Relaxed surfaces of Ti8C3N4 (C2/m)

Miller indices refer to the conventional cell with roughly a = 8.6 Å, b = 8.6 Å, c = 6.0 Å, beta = 134.9°. A slab's termination, or an adsorbate's site, needn't be the most stable one. Unless it was free, the lattice is the bulk crystal's, which may come from another functional.

A (010) slab (9 C, 12 N and 24 Ti atoms), relaxed in r2SCAN with the first 15 atoms held:
45
Lattice="6.0264 0 0 -0.0021 6.0399 0 0 0 25.4366" pbc="T T F"
N 0 0 11.619
N 3.013 0 11.619
Ti 1.544 1.458 11.619
Ti 4.469 1.466 11.619
C 3.012 3.02 11.619
Ti 1.555 4.574 11.619
Ti 4.481 4.582 11.619
Ti 3.013 0 13.688
Ti 3.012 3.02 13.735
Ti 0 0 13.771
C 1.506 1.51 13.753
N 4.519 1.51 13.753
Ti -0.001 3.02 13.818
N 1.505 4.53 13.753
C 4.518 4.53 13.753
C 0 0 7.246
N 3.012 3.02 7.269
Ti 1.451 1.578 7.439
N -0.001 3.02 7.366
Ti 4.574 4.462 7.439
Ti 4.585 1.578 7.487
Ti 1.439 4.461 7.487
Ti 0 0 9.516
Ti 3.013 0 9.534
C 1.505 1.509 9.463
N 4.521 1.509 9.487
Ti -0.001 3.02 9.486
Ti 3.012 3.02 9.536
N 1.503 4.531 9.487
C 4.519 4.531 9.463
C 0 0 15.913
Ti 1.472 1.552 15.87
Ti 4.572 1.551 15.867
N -0.001 3.02 15.882
N 3.012 3.02 15.925
Ti 1.452 4.489 15.867
Ti 4.552 4.488 15.87
Ti 0 0 17.941
Ti -0.001 3.02 17.931
Ti 3.012 3.02 17.921
Ti 3.013 0 17.994
N 4.503 1.505 18.009
N 1.521 4.535 18.009
C 1.513 1.513 18.122
C 4.511 4.527 18.122

A (001) slab (9 C, 12 N and 24 Ti atoms), relaxed in r2SCAN with the first 15 atoms held:
45
Lattice="6.0345 0 0 -0.0047 6.0345 0 0 0 25.4341" pbc="T T F"
Ti 2.975 0.049 11.621
Ti 0.051 0.051 11.617
N 1.511 1.512 11.621
N 4.528 1.512 11.621
Ti 0.047 2.975 11.621
Ti 2.971 2.973 11.625
N 1.508 4.529 11.621
Ti 1.507 1.508 13.691
N 0.007 0.007 13.754
C 3.024 0.007 13.754
Ti 4.519 1.528 13.754
C 0.004 3.024 13.754
C 3.022 3.024 13.754
Ti 1.525 4.52 13.754
Ti 4.536 4.54 13.817
N 4.518 1.512 7.286
N 1.508 4.519 7.286
N 4.519 4.523 7.349
Ti 3.079 3.081 7.493
Ti 5.969 3.079 7.452
Ti 3.074 5.972 7.452
Ti 5.963 5.967 7.46
C 0.001 0.001 9.486
C 3.019 0.001 9.469
Ti 1.509 1.51 9.543
Ti 4.539 1.496 9.533
C -0.002 3.019 9.469
N 3.018 3.02 9.477
Ti 1.492 4.54 9.533
Ti 4.521 4.524 9.48
N 4.538 1.518 15.912
Ti 3.069 3.071 15.866
Ti 6.006 3.065 15.872
N 1.514 4.539 15.912
N 4.533 4.537 15.885
Ti 3.061 6.009 15.872
Ti 6 6.004 15.873
Ti 4.541 1.52 17.923
Ti 1.516 4.542 17.923
Ti 4.53 4.534 17.94
Ti 1.531 1.532 18.026
N 3.019 3.022 18.017
C 0.022 0.022 18.053
C 3.028 0.018 18.088
C 0.015 3.028 18.088

A (20-1) slab (9 C, 12 N and 24 Ti atoms), relaxed in r2SCAN with the first 15 atoms held:
45
Lattice="6.0355 0 0 -0.0026 6.0355 0 0 0 25.44" pbc="T T F"
Ti 1.492 1.493 11.615
Ti 4.525 1.483 11.682
N 3.003 3.004 11.682
N 6.021 3.004 11.682
Ti 1.481 4.526 11.682
Ti 4.514 4.516 11.749
N 3.002 6.022 11.682
C 6.019 6.022 11.682
C 4.509 1.492 13.815
Ti 3.044 3.045 13.805
Ti 5.971 3.047 13.815
C 1.49 4.51 13.815
N 4.508 4.51 13.815
Ti 3.044 5.973 13.815
Ti 5.971 5.974 13.825
C 3.012 3.013 7.324
N 6.016 3.018 7.399
N 3.015 6.017 7.399
N 6.017 6.02 7.364
Ti 1.506 1.506 7.522
Ti 4.514 1.502 7.507
Ti 1.5 4.515 7.507
Ti 4.508 4.51 7.468
C 4.514 1.5 9.513
C 1.498 4.514 9.513
Ti 0.034 0.034 9.56
Ti 2.961 0.036 9.573
N 1.498 1.499 9.56
Ti 0.035 2.961 9.573
Ti 2.966 2.968 9.58
Ti 1.494 1.495 15.935
Ti 4.491 1.501 15.907
Ti 1.499 4.492 15.907
Ti 4.495 4.497 15.901
C 2.997 2.998 15.957
N 6.014 2.998 15.952
N 2.995 6.015 15.952
N 6.014 6.016 15.969
Ti 0.038 0.038 17.956
Ti 2.93 0.042 17.953
N 1.482 1.482 18.047
Ti 0.041 2.93 17.953
Ti 2.931 2.932 17.999
C 4.506 1.479 18.193
C 1.477 4.507 18.193
